Relaxed structures from a DFT study of the gas-phase silylation Ni(CH2CHCH2)Cp + SiH4 → Ni(CH2CHCH2)(SiH3) + CpH

They can include metastable forms and fragments. Learned potentials proposed many of the starting structures.

The products' complex (8 C, 14 H, 1 Ni and 1 Si atoms, singlet), relaxed in ωB97X-D3(BJ):
24
pbc="F F F"
Ni 0.502 0.315 -0.326
C 2.024 -0.691 -1.341
H 2.068 -0.017 -2.205
H 2.008 -1.76 -1.564
C 2.393 -0.244 -0.076
H 2.536 -0.983 0.722
C 2.2 1.129 0.285
H 2.429 1.903 -0.458
H 2.432 1.426 1.312
C -1.506 0.187 -0.604
H -1.916 1.038 -1.149
C -0.814 -0.871 -1.231
H -0.599 -0.93 -2.3
C -0.928 -2.067 -0.357
H -0.43 -3.019 -0.553
C -1.703 -1.784 0.704
H -1.936 -2.464 1.527
C -2.236 -0.375 0.612
H -3.323 -0.39 0.407
Si -0.138 2.028 0.968
H 0.692 3.272 0.941
H -0.118 1.55 2.387
H -2.109 0.201 1.543
H -1.525 2.547 0.756
